Relaxed point defects in In4Sn3O12 (P-1)

Each is one defect in a periodic cell, named by the atoms that it adds and removes. Nearby atoms may have rearranged, and its site needn't be the most stable one. Unless it was free, the lattice is the bulk crystal's, which may come from another functional.

One interstitial H atom (HIn24O72Sn18, charge +1), loosely relaxed in r2SCAN:
115
Lattice="-7.188 6.1931 -0.0089 2.095 2.4184 -12.0969 -11.3366 -6.1998 -0.0057" pbc="T T T"
O -11.029 3.331 -11.653
O -4.849 3.329 -11.662
O -2.644 4.844 -11.653
O -10.008 -2.87 -11.634
O -7.814 -1.358 -11.628
O -8.818 4.859 -11.648
In -12.917 4.235 -11.487
In -6.728 4.248 -11.471
In -0.561 4.227 -11.464
Sn -10.941 1.309 -10.974
Sn -4.762 1.33 -10.994
Sn -5.76 7.508 -10.98
O -13.022 1.56 -10.939
O -6.846 1.56 -10.929
O -0.659 1.569 -10.926
O -10.615 -0.541 -10.179
O -4.476 -0.532 -10.228
O -5.442 5.658 -10.187
In -9.795 4.42 -9.865
In -8.778 -1.785 -9.833
In -3.598 4.42 -9.85
O -15.772 2.2 -9.66
O -9.584 2.211 -9.692
O -3.418 2.211 -9.684
O -6.42 -2.349 -9.432
O -7.425 3.848 -9.434
O -1.258 3.85 -9.42
Sn -13.829 1.836 -9.047
Sn -7.659 1.838 -9.041
Sn -1.49 1.838 -9.042
O -14.183 -0.146 -8.595
O -8.021 -0.146 -8.59
O -11.915 1.358 -8.551
O -9.062 6.055 -8.612
O 0.414 1.347 -8.531
O -5.747 1.357 -8.543
In -11.662 -0.787 -8.274
In -5.5 -0.786 -8.282
In -6.481 5.405 -8.287
O -10.823 4.211 -7.979
O -4.622 4.216 -7.955
O -9.801 -1.983 -7.943
In -9.569 -3.936 -7.214
In -10.587 2.271 -7.193
In -4.412 2.272 -7.191
O -14.586 2.104 -7.13
O -8.407 2.096 -7.125
O -2.243 2.112 -7.12
Sn -14.817 -0.661 -6.674
Sn -8.648 -0.67 -6.663
Sn -9.667 5.522 -6.693
O -12.804 -1.319 -6.552
O -6.643 -1.336 -6.564
O -7.645 4.87 -6.597
O -10.471 0.191 -6.536
O -4.304 0.184 -6.542
O -5.308 6.386 -6.548
O -11.118 -3.983 -5.579
O -12.123 2.237 -5.574
O -5.932 2.229 -5.576
O -9.773 3.743 -5.559
O -8.779 -2.458 -5.516
Sn -7.751 3.108 -5.457
O -3.604 3.771 -5.516
Sn -6.771 -3.115 -5.416
Sn -1.604 3.097 -5.429
O -7.987 0.299 -4.95
O -1.839 0.29 -4.974
O -14.178 0.362 -4.975
In -6.856 6.312 -4.965
In -5.817 0.132 -4.948
In -12.007 0.155 -4.938
O -6.606 4.397 -4.156
O -11.762 -1.793 -4.115
O -5.596 -1.81 -4.141
In -9.922 -3.162 -3.878
In -10.907 3.203 -3.859
In -4.756 3.194 -3.828
O -16.831 0.955 -3.606
O -10.632 1.062 -3.61
O -7.474 -3.578 -3.453
O -4.526 1.035 -3.54
O -2.224 2.549 -3.514
O -8.379 2.622 -3.523
Sn -2.593 0.568 -3.059
Sn -8.713 0.698 -3.059
H -10.345 -1.032 -2.998
Sn -14.923 0.563 -3.046
O -9.432 -1.291 -2.758
O -15.139 -1.456 -2.656
O -10.006 4.757 -2.677
O -6.893 0.114 -2.38
O -12.98 0.217 -2.44
O -0.658 0.212 -2.413
In -6.481 -2.051 -2.206
In -12.833 -2.029 -2.243
In -7.621 4.223 -2.243
O -10.932 -3.285 -1.932
O -11.921 2.918 -1.935
O -5.814 2.92 -1.929
O -3.403 0.843 -1.169
O -15.759 0.861 -1.183
O -9.565 0.882 -1.184
Sn -10.661 -5.123 -1.09
Sn -11.657 1.088 -1.086
Sn -5.489 1.078 -1.117
In -15.854 -1.859 -0.622
In -3.474 -1.824 -0.617
O -7.666 -2.411 -0.537
In -9.731 -1.878 -0.548
O -5.385 -0.953 -0.46
O -11.578 -0.934 -0.469
O -8.596 3.75 -0.457
O -6.395 5.262 -0.453
O -13.766 -2.464 -0.441

One interstitial H atom (HIn24O72Sn18, charge -1), loosely relaxed in r2SCAN:
115
Lattice="-7.188 6.1931 -0.0089 2.095 2.4184 -12.0969 -11.3366 -6.1998 -0.0057" pbc="T T T"
O -10.066 -2.844 -11.674
O -7.829 -1.402 -11.672
O -11.023 3.321 -11.683
O -8.817 4.905 -11.688
In -6.697 4.336 -11.571
O -2.741 4.876 -11.635
In -12.923 4.207 -11.496
In -0.661 4.188 -11.507
O -4.911 3.241 -11.286
Sn -10.933 1.29 -11.031
Sn -5.815 7.563 -10.988
Sn -4.799 1.257 -10.874
O -6.902 1.377 -10.913
O -13.011 1.563 -10.949
O -0.735 1.669 -10.922
O -4.424 -0.595 -10.171
O -10.653 -0.546 -10.197
O -5.5 5.707 -10.207
In -8.811 -1.764 -9.874
In -9.745 4.399 -9.882
In -3.647 4.378 -9.821
O -15.779 2.236 -9.702
O -9.62 2.185 -9.706
O -3.423 2.123 -9.523
O -7.453 3.825 -9.5
O -6.417 -2.354 -9.437
O -1.324 3.874 -9.421
Sn -13.854 1.832 -9.067
Sn -7.683 1.82 -9.077
Sn -1.486 1.841 -9.014
O -8.07 -0.156 -8.603
O -14.254 -0.138 -8.612
O -5.767 1.322 -8.582
O 0.435 1.376 -8.562
O -8.983 6.024 -8.604
O -11.964 1.343 -8.517
In -11.677 -0.789 -8.289
In -5.47 -0.824 -8.271
In -6.533 5.396 -8.316
O -9.828 -1.995 -7.964
O -10.781 4.185 -7.984
O -4.67 4.203 -7.951
In -9.579 -3.933 -7.191
O -14.601 2.125 -7.152
O -8.422 2.105 -7.162
In -4.399 2.234 -7.231
In -10.592 2.251 -7.201
O -2.209 2.069 -7.081
Sn -14.831 -0.675 -6.69
Sn -8.658 -0.677 -6.685
Sn -9.647 5.506 -6.686
O -12.816 -1.336 -6.587
O -6.643 -1.329 -6.582
O -4.298 0.154 -6.591
O -7.639 4.839 -6.601
O -10.486 0.176 -6.54
O -5.323 6.382 -6.548
O -11.089 -3.966 -5.576
O -12.122 2.22 -5.589
O -5.949 2.225 -5.64
O -9.78 3.722 -5.55
O -3.585 3.756 -5.558
O -8.771 -2.444 -5.536
Sn -7.766 3.073 -5.452
Sn -6.761 -3.112 -5.438
Sn -1.579 3.095 -5.423
O -14.182 0.339 -5.017
O -8.02 0.331 -5.008
O -1.807 0.264 -4.973
In -5.84 0.141 -4.923
In -12 0.156 -4.917
In -6.845 6.329 -4.935
O -11.766 -1.786 -4.154
O -5.617 -1.823 -4.174
O -6.613 4.389 -4.169
In -4.72 3.214 -3.889
In -9.906 -3.007 -3.834
O -4.393 1.102 -3.796
In -10.941 3.208 -3.846
O -16.845 1.033 -3.582
O -10.643 1.078 -3.582
O -7.412 -3.631 -3.515
O -2.147 2.54 -3.503
O -8.367 2.557 -3.513
Sn -14.922 0.579 -3.085
Sn -8.74 0.577 -3.058
Sn -2.61 0.571 -3.061
O -15.055 -1.42 -2.738
O -8.973 -1.436 -2.675
O -10.055 4.764 -2.703
O -6.756 0.155 -2.56
O -12.969 0.237 -2.478
O -0.678 0.176 -2.41
In -12.805 -2.004 -2.257
In -6.638 -2.015 -2.237
In -7.591 4.142 -2.221
O -5.609 3.041 -2.007
O -10.944 -3.267 -1.939
O -11.996 2.962 -1.935
O -15.753 0.788 -1.193
O -9.613 0.78 -1.161
O -3.562 0.832 -1.214
Sn -10.67 -5.125 -1.127
Sn -11.672 1.109 -1.128
H -7.428 2.011 -1.091
Sn -5.734 1.192 -1.026
In -15.838 -1.801 -0.679
In -9.696 -1.861 -0.644
In -3.595 -1.713 -0.638
O -13.801 -2.492 -0.473
O -7.618 -2.508 -0.458
O -11.606 -0.965 -0.501
O -8.707 3.929 -0.455
O -5.514 -0.881 -0.395
O -6.406 5.271 -0.442

One interstitial P atom (In24O72PSn18, charge -3), loosely relaxed in r2SCAN:
115
Lattice="-7.188 6.1931 -0.0089 2.095 2.4184 -12.0969 -11.3366 -6.1998 -0.0057" pbc="T T T"
O -10.738 3.695 -12.029
O -9.953 -2.918 -11.78
O -7.696 -1.502 -11.66
O -2.583 4.682 -11.7
O -4.872 3.346 -11.643
O -8.645 5.134 -11.551
In -12.791 4.267 -11.513
In -6.719 4.316 -11.466
P -10.269 0.163 -11.434
In -0.616 3.869 -11.431
Sn -5.694 7.505 -11.094
Sn -4.824 1.346 -10.965
O -6.936 1.588 -10.961
O -0.62 1.686 -10.901
O -13.383 1.048 -10.795
Sn -11.41 2.103 -10.565
O -10.695 -0.859 -10.214
O -4.489 -0.5 -10.157
O -5.401 5.696 -10.193
In -3.593 4.426 -9.853
In -9.772 4.559 -9.941
In -8.69 -1.847 -9.834
O -3.447 2.199 -9.654
O -15.913 2.173 -9.62
O -9.599 2.432 -9.45
O -1.359 3.844 -9.35
O -7.331 3.862 -9.42
O -6.611 -2.384 -9.277
Sn -13.993 1.773 -9.003
Sn -1.516 1.826 -9.004
Sn -7.678 1.879 -9.045
O -8.163 -0.089 -8.666
O -5.783 1.321 -8.57
O -9.066 6.051 -8.598
O -14.261 -0.187 -8.509
O -11.994 1.343 -8.526
O 0.34 1.335 -8.414
In -5.508 -0.826 -8.272
In -6.48 5.421 -8.27
In -11.715 -0.804 -8.246
O -4.664 4.17 -7.951
O -9.841 -1.967 -7.945
O -10.862 4.243 -7.948
In -4.434 2.229 -7.205
In -10.561 2.291 -7.216
In -9.632 -3.913 -7.15
O -8.369 2.015 -7.075
O -14.666 2.092 -7.099
O -2.267 2.081 -7.098
Sn -8.688 -0.62 -6.697
Sn -9.68 5.507 -6.691
O -6.687 -1.289 -6.592
Sn -14.879 -0.743 -6.642
O -7.664 4.828 -6.593
O -12.834 -1.356 -6.55
O -10.527 0.223 -6.535
O -4.321 0.176 -6.52
O -5.351 6.354 -6.523
O -12.154 2.243 -5.6
O -5.919 2.214 -5.585
O -9.775 3.714 -5.57
O -11.085 -3.998 -5.52
O -8.8 -2.411 -5.54
O -3.603 3.716 -5.491
Sn -6.8 -3.076 -5.443
Sn -7.738 3.079 -5.445
Sn -1.574 3.069 -5.428
O -14.259 0.298 -5.022
O -8.027 0.289 -4.964
O -1.822 0.292 -5.007
In -12.06 0.17 -4.91
In -5.853 0.154 -4.924
In -6.846 6.317 -4.916
O -11.718 -1.801 -4.207
O -5.653 -1.789 -4.174
O -6.537 4.382 -4.164
In -10.966 3.254 -3.911
In -9.858 -2.998 -3.813
In -4.722 3.158 -3.812
O -4.454 1.031 -3.596
O -10.652 1.099 -3.56
O -7.456 -3.625 -3.516
O -16.841 0.977 -3.53
O -8.31 2.539 -3.541
O -2.171 2.532 -3.498
Sn -14.931 0.546 -3.085
Sn -2.547 0.543 -3.092
Sn -8.728 0.575 -3.053
O -9.923 4.721 -2.759
O -12.985 0.285 -2.739
O -15.021 -1.532 -2.577
O -8.95 -1.42 -2.641
O -6.783 0.18 -2.47
O -0.616 0.175 -2.498
In -12.754 -1.975 -2.353
In -7.618 4.173 -2.299
In -6.662 -2.023 -2.237
O -10.892 -3.335 -1.964
O -11.936 3.055 -2.009
O -5.77 2.895 -1.923
Sn -11.553 1.131 -1.445
Sn -10.555 -5.173 -1.194
O -3.404 0.662 -1.216
O -15.645 0.762 -1.187
O -9.483 1.085 -1.22
O -11.452 -0.852 -1.066
Sn -5.501 1.023 -1.121
In -3.488 -1.762 -0.677
In -15.829 -1.97 -0.624
In -9.763 -1.94 -0.586
O -6.341 5.221 -0.559
O -8.572 3.843 -0.489
O -13.486 -2.766 -0.45
O -7.645 -2.411 -0.436
O -5.423 -0.952 -0.405

One interstitial P atom (In24O72PSn18, charge -1), loosely relaxed in r2SCAN:
115
Lattice="-7.188 6.1931 -0.0089 2.095 2.4184 -12.0969 -11.3366 -6.1998 -0.0057" pbc="T T T"
P -14.244 2.528 -11.984
O -4.843 3.395 -11.713
O -2.602 4.714 -11.673
O -8.82 4.888 -11.661
O -9.992 -2.915 -11.586
O -11.13 3.426 -11.529
In -6.753 4.222 -11.466
O -7.802 -0.857 -11.45
In -0.548 4.139 -11.431
In -5.771 -1.63 -11.242
Sn -4.749 1.421 -10.973
Sn -10.979 1.343 -10.95
O -13.15 1.436 -10.938
O -0.736 1.612 -10.937
O -6.813 1.798 -10.932
Sn -5.828 7.512 -10.822
O -10.674 -0.534 -10.182
O -5.471 5.632 -10.151
O -4.428 -0.401 -10.097
In -8.788 -1.712 -9.864
In -9.789 4.432 -9.852
In -3.612 4.47 -9.87
O -9.599 2.218 -9.673
O -15.763 2.25 -9.598
O -3.449 2.276 -9.632
O -7.501 3.894 -9.41
O -1.275 3.852 -9.396
O -6.407 -2.312 -9.262
Sn -1.516 1.849 -9.035
Sn -13.848 1.872 -8.962
Sn -7.681 1.865 -9.042
O -14.202 -0.124 -8.603
O -8.033 -0.112 -8.566
O -11.913 1.391 -8.644
O 0.447 1.365 -8.626
O -9.044 6.07 -8.604
O -5.782 1.393 -8.516
In -11.674 -0.781 -8.283
In -6.518 5.388 -8.254
In -5.485 -0.728 -8.181
O -9.808 -1.981 -7.959
O -10.819 4.234 -7.963
O -4.649 4.224 -7.968
In -9.589 -3.927 -7.197
In -10.611 2.285 -7.216
In -4.399 2.276 -7.211
O -14.618 2.076 -7.078
O -8.454 2.127 -7.14
O -2.213 2.07 -7.113
Sn -14.842 -0.695 -6.7
Sn -8.676 -0.664 -6.681
Sn -9.669 5.522 -6.683
O -12.832 -1.343 -6.605
O -10.514 0.2 -6.588
O -7.665 4.856 -6.57
O -6.659 -1.322 -6.525
O -4.308 0.203 -6.506
O -5.34 6.378 -6.527
O -11.081 -3.991 -5.566
O -12.153 2.231 -5.622
O -5.986 2.218 -5.611
O -3.61 3.701 -5.583
O -8.786 -2.437 -5.523
Sn -7.819 3.074 -5.45
O -9.818 3.749 -5.531
Sn -6.789 -3.11 -5.401
Sn -1.586 3.082 -5.436
In -12.016 0.152 -4.972
O -14.2 0.292 -5.019
O -8.048 0.339 -5
O -1.832 0.279 -4.983
In -5.883 0.127 -4.919
In -6.848 6.339 -4.908
O -11.779 -1.784 -4.218
O -5.64 -1.821 -4.128
O -6.648 4.395 -4.15
In -4.844 3.142 -3.962
In -10.979 3.173 -3.85
In -9.922 -2.962 -3.84
O -10.667 1.064 -3.652
O -4.518 1.037 -3.597
O -7.427 -3.687 -3.465
O -16.859 1.048 -3.458
O -8.406 2.542 -3.516
O -2.12 2.493 -3.521
Sn -14.93 0.482 -3.128
Sn -2.619 0.543 -3.1
Sn -8.794 0.574 -3.079
O -15.081 -1.591 -2.899
O -8.974 -1.428 -2.678
O -10.026 4.71 -2.686
O -12.989 0.219 -2.504
O -6.843 0.181 -2.478
O -0.72 0.13 -2.424
In -12.828 -1.959 -2.32
In -7.733 4.144 -2.293
In -6.665 -2.023 -2.241
O -11.021 -3.037 -1.957
O -5.857 2.883 -1.992
O -12.018 2.949 -1.925
Sn -10.847 -4.897 -1.26
O -9.635 0.844 -1.193
O -3.396 0.844 -1.22
Sn -5.505 1.019 -1.162
O -15.265 0.08 -1.056
Sn -11.768 1.137 -1.058
In -4.354 3.923 -0.903
In -3.498 -1.821 -0.631
In -9.712 -1.604 -0.614
O -13.685 -2.54 -0.475
O -7.619 -2.347 -0.431
O -5.389 -0.933 -0.442
O -11.663 -0.824 -0.403
O -8.539 3.854 -0.403
O -6.001 5.034 -0.069

One interstitial P atom (In24O72PSn18, charge +1), loosely relaxed in r2SCAN:
115
Lattice="-7.188 6.1931 -0.0089 2.095 2.4184 -12.0969 -11.3366 -6.1998 -0.0057" pbc="T T T"
O -11.053 3.316 -11.814
O -10.052 -2.865 -11.688
O -7.792 -1.384 -11.749
O -8.83 4.879 -11.68
O -4.84 3.362 -11.587
O -2.672 4.889 -11.636
In -12.895 4.246 -11.517
In -0.616 4.235 -11.506
In -6.742 4.266 -11.421
Sn -10.932 1.301 -11.17
Sn -4.715 1.312 -11.054
O -6.779 1.513 -10.972
Sn -5.807 7.506 -10.967
O -12.984 1.463 -10.919
O -0.704 1.602 -10.934
O -10.711 -0.529 -10.237
O -4.39 -0.515 -10.227
In -8.94 -1.834 -10.08
O -5.486 5.668 -10.143
O -9.588 2.194 -9.957
In -9.757 4.392 -9.907
In -3.663 4.393 -9.862
O -15.766 2.232 -9.717
O -3.507 2.157 -9.581
O -13.421 3.764 -9.483
O -1.336 3.818 -9.465
O -7.472 3.791 -9.431
Sn -7.731 1.74 -9.208
Sn -13.827 1.825 -9.082
O -7.904 -0.347 -8.987
Sn -1.523 1.819 -9.047
O -14.189 -0.171 -8.626
O 0.415 1.361 -8.579
O -8.976 6.031 -8.591
In -11.813 -0.809 -8.381
In -5.419 -0.762 -8.369
O -11.962 1.291 -8.38
O -5.937 1.322 -8.364
In -6.543 5.372 -8.263
O -9.916 -1.983 -8.032
O -4.652 4.228 -7.953
O -10.772 4.265 -8.028
O -8.787 1.973 -7.473
In -9.629 -3.979 -7.207
O -14.632 2.101 -7.193
In -4.447 2.286 -7.206
Sn -8.358 -1.064 -7.105
O -2.234 2.155 -7.13
In -10.872 2.446 -7.103
Sn -14.819 -0.629 -6.689
Sn -9.642 5.54 -6.678
O -6.441 -1.533 -6.637
O -4.274 0.21 -6.573
O -7.668 4.789 -6.558
O -12.721 -1.197 -6.524
O -5.351 6.362 -6.53
O -10.201 0.643 -5.968
P -8.637 1 -6.034
O -11.099 -3.947 -5.578
O -8.755 -2.509 -5.615
O -5.915 2.24 -5.527
Sn -1.576 3.145 -5.458
O -9.878 3.806 -5.517
O -3.564 3.832 -5.542
O -12.169 2.207 -5.42
Sn -14.004 2.964 -5.38
Sn -7.777 3.18 -5.232
In -5.744 0.116 -4.959
O -1.81 0.308 -4.979
O -14.243 0.451 -5.023
In -6.852 6.366 -4.903
In -12.042 0.191 -4.711
O -7.98 0.157 -4.693
O -11.75 -1.788 -4.156
O -5.675 -1.796 -4.135
O -6.612 4.437 -4.082
In -9.89 -2.967 -3.84
In -4.716 3.18 -3.848
In -10.946 3.254 -3.766
O -4.486 1.038 -3.583
O -2.229 2.565 -3.559
O -7.489 -3.618 -3.452
O -16.881 1.053 -3.535
O -10.688 1.099 -3.303
O -8.445 2.613 -3.294
Sn -14.973 0.56 -3.065
Sn -2.586 0.59 -3.066
Sn -8.736 0.628 -2.832
O -15.153 -1.449 -2.724
O -8.997 -1.411 -2.648
O -13.018 0.211 -2.558
O -10.028 4.8 -2.638
O -0.671 0.203 -2.43
In -12.804 -2.036 -2.294
O -6.816 0.216 -2.296
In -6.65 -1.978 -2.248
In -7.607 4.221 -2.151
O -10.969 -3.272 -1.972
O -12.027 2.986 -1.91
O -5.766 2.962 -1.931
Sn -10.634 -5.115 -1.188
O -15.744 0.732 -1.164
O -3.412 0.902 -1.194
Sn -11.656 1.104 -1.198
Sn -5.48 1.137 -1.07
O -9.566 0.773 -1
In -15.867 -1.809 -0.661
In -9.685 -1.848 -0.652
In -3.519 -1.83 -0.614
O -11.593 -0.962 -0.628
O -13.801 -2.471 -0.529
O -7.586 -2.464 -0.472
O -6.432 5.271 -0.453
O -5.358 -0.877 -0.411
O -8.627 3.76 -0.4

One interstitial P atom (In24O72PSn18, charge +3), loosely relaxed in r2SCAN:
115
Lattice="-7.188 6.1931 -0.0089 2.095 2.4184 -12.0969 -11.3366 -6.1998 -0.0057" pbc="T T T"
Sn -5.339 1.769 -12.046
O -10.029 -2.858 -11.656
O -7.821 -1.446 -11.675
O -4.849 3.678 -11.716
O -2.59 4.869 -11.668
O -10.995 3.439 -11.55
In -12.964 4.1 -11.561
O -8.847 4.955 -11.629
In -6.784 4.496 -11.468
In -0.538 4.272 -11.443
O -7.16 1.478 -11.09
Sn -10.954 1.339 -10.977
O -13.016 1.645 -10.961
Sn -5.767 7.584 -10.958
O -0.679 1.594 -10.852
O -10.59 -0.515 -10.173
O -5.488 5.743 -10.138
O -4.239 -0.338 -9.886
P -4.522 1.172 -9.898
In -3.619 4.535 -9.901
In -8.766 -1.756 -9.849
In -9.668 4.381 -9.821
O -15.713 2.274 -9.712
O -9.628 2.184 -9.622
O -6.31 -2.333 -9.473
O -3.352 2.089 -9.507
O -7.379 3.785 -9.456
O -1.316 3.866 -9.4
Sn -13.821 1.848 -9.059
Sn -7.709 1.793 -9.125
Sn -1.34 1.864 -8.937
O -5.567 1.367 -8.707
O -7.851 -0.173 -8.578
O -14.218 -0.114 -8.619
O -8.92 6.048 -8.556
O -11.923 1.343 -8.539
O 0.538 1.397 -8.505
In -11.645 -0.787 -8.267
In -6.472 5.402 -8.237
In -5.461 -1.002 -8.137
O -9.765 -1.949 -7.951
O -10.736 4.17 -7.953
O -4.591 4.162 -8.015
O -14.574 2.126 -7.16
In -10.544 2.221 -7.184
In -9.546 -3.905 -7.121
O -8.312 2.029 -7.144
O -2.203 2.103 -7.077
In -4.342 2.324 -7.027
Sn -14.804 -0.647 -6.7
Sn -9.618 5.476 -6.672
O -12.805 -1.314 -6.573
Sn -8.631 -0.678 -6.639
O -4.297 0.169 -6.575
O -7.615 4.809 -6.564
O -6.641 -1.368 -6.501
O -10.444 0.185 -6.493
O -5.306 6.358 -6.529
O -12.097 2.225 -5.576
O -5.9 2.171 -5.564
O -9.745 3.674 -5.553
O -11.122 -3.983 -5.549
O -8.778 -2.472 -5.523
O -3.616 3.791 -5.528
Sn -13.953 3.007 -5.428
Sn -7.744 3.039 -5.419
Sn -1.592 3.115 -5.406
O -1.861 0.265 -4.978
O -14.18 0.367 -5.016
In -12.011 0.148 -4.905
In -5.808 0.097 -4.943
O -7.973 0.253 -4.898
In -6.855 6.304 -4.907
O -6.615 4.345 -4.158
O -11.861 -1.804 -4.119
O -5.59 -1.821 -4.147
In -9.977 -3.029 -3.842
In -10.9 3.177 -3.84
In -4.744 3.197 -3.818
O -16.856 1.035 -3.589
O -7.429 -3.655 -3.527
O -10.724 1.047 -3.494
O -8.375 2.489 -3.493
O -2.353 2.521 -3.547
O -4.639 0.967 -3.381
Sn -2.586 0.536 -3.064
Sn -14.955 0.557 -3.095
Sn -8.835 0.523 -3.026
O -15.135 -1.452 -2.701
O -10.013 4.737 -2.699
O -9.206 -1.463 -2.648
O -0.642 0.14 -2.498
O -13.053 0.249 -2.404
In -6.559 -2.179 -2.319
In -12.927 -1.996 -2.263
In -7.663 4.149 -2.261
O -11.125 -3.365 -1.953
O -7.085 0.021 -2.034
O -11.942 2.955 -1.902
O -5.79 2.975 -1.94
O -15.8 0.755 -1.219
O -3.279 0.842 -1.153
Sn -5.337 1.162 -1.215
Sn -10.707 -5.193 -1.146
O -9.556 0.881 -1.096
Sn -11.664 1.107 -1.101
In -9.964 -2.048 -0.706
O -7.693 -2.574 -0.592
In -15.862 -1.793 -0.64
In -3.524 -1.727 -0.61
O -11.687 -0.9 -0.481
O -5.368 -0.789 -0.512
O -8.649 3.893 -0.452
O -13.808 -2.431 -0.429
O -6.422 5.241 -0.443

One interstitial P atom (In24O72PSn18, charge +5), relaxed in r2SCAN:
115
Lattice="-7.188 6.1931 -0.0089 2.095 2.4184 -12.0969 -11.3366 -6.1998 -0.0057" pbc="T T T"
O -9.896 -2.381 -11.935
O -4.829 3.371 -11.654
O -2.613 4.821 -11.679
O -8.809 4.922 -11.68
O -10.944 3.328 -11.616
In -5.628 -1.849 -11.515
O -8.156 -0.829 -11.547
In -0.704 3.9 -11.503
In -6.747 4.185 -11.439
O -12.97 1.418 -11.037
O -0.507 1.738 -10.986
Sn -5.721 7.371 -10.985
Sn -4.695 1.377 -10.931
O -6.779 1.762 -10.895
Sn -10.953 1.487 -10.667
O -10.376 -0.498 -10.493
O -4.42 -0.51 -10.193
O -5.414 5.608 -10.149
O -15.731 2.237 -9.881
In -3.599 4.418 -9.855
O -3.258 2.269 -9.764
In -9.701 4.512 -9.831
In -8.541 -1.799 -9.718
O -6.386 -2.383 -9.571
O -9.512 2.297 -9.544
O -7.444 3.922 -9.383
O -1.131 3.882 -9.423
Sn -13.85 1.771 -9.126
Sn -7.57 1.901 -8.986
Sn -1.411 1.872 -8.992
O -11.838 1.308 -8.715
O -14.145 -0.167 -8.595
O -7.9 -0.107 -8.582
O -1.824 -0.081 -8.57
O -5.628 1.419 -8.614
O 0.509 1.356 -8.57
In -5.45 -0.752 -8.283
In -11.657 -0.837 -8.219
In -6.455 5.409 -8.215
O -9.772 -1.956 -8.007
O -10.813 4.222 -7.992
O -4.602 4.231 -7.934
O -14.587 2.117 -7.231
In -10.541 2.288 -7.212
In -9.587 -3.914 -7.141
O -8.365 2.036 -7.079
O -2.232 2.19 -7.149
In -4.406 2.294 -7.134
Sn -8.621 -0.633 -6.693
Sn -9.675 5.514 -6.688
O -6.627 -1.35 -6.627
Sn -14.832 -0.676 -6.637
O -10.481 0.191 -6.59
O -7.656 4.874 -6.554
O -12.819 -1.316 -6.526
O -4.305 0.2 -6.543
O -5.306 6.409 -6.46
O -12.137 2.201 -5.66
O -8.774 -2.467 -5.592
O -5.95 2.216 -5.568
O -9.786 3.734 -5.565
O -11.111 -3.975 -5.526
Sn -6.761 -3.108 -5.48
O -3.628 3.766 -5.482
Sn -1.635 3.049 -5.417
Sn -7.767 3.095 -5.431
In -12.005 0.131 -4.976
In -5.849 0.121 -4.977
O -8.022 0.224 -4.96
O -1.889 0.379 -5.031
O -14.194 0.293 -4.894
In -6.902 6.321 -4.908
O -5.654 -1.816 -4.176
O -11.821 -1.827 -4.11
O -6.63 4.387 -4.127
In -9.934 -2.947 -3.897
In -10.988 3.2 -3.904
In -4.805 3.167 -3.827
O -7.45 -3.616 -3.521
O -4.628 0.997 -3.498
O -10.765 1.06 -3.541
O -8.431 2.497 -3.54
O -2.354 2.522 -3.528
O -16.943 1.1 -3.41
Sn -8.845 0.544 -3.117
Sn -2.685 0.515 -3.124
Sn -14.931 0.638 -2.999
O -9.127 -1.466 -2.688
O -9.999 4.687 -2.736
O -0.744 0.118 -2.566
O -15.206 -1.401 -2.545
In -13.051 -1.984 -2.398
In -6.658 -2.003 -2.255
O -7 0.146 -2.343
In -7.742 4.098 -2.288
O -13.05 0.173 -2.244
O -12.031 3.002 -1.97
O -5.836 2.926 -1.917
O -11.219 -3.286 -1.622
Sn -10.639 -5.271 -1.448
O -3.479 0.653 -1.216
Sn -5.562 1.039 -1.177
O -9.75 0.678 -1.124
O -15.811 0.991 -1.088
Sn -11.723 1.239 -1.134
In -3.509 -1.768 -0.672
O -13.437 -2.956 -0.569
In -15.964 -1.934 -0.601
In -9.553 -1.485 -0.607
O -5.427 -0.955 -0.453
O -6.5 5.281 -0.501
O -7.644 -2.406 -0.432
O -8.635 3.687 -0.439
O -11.698 -1.403 -0.181
P -11.845 -3.102 -0.009
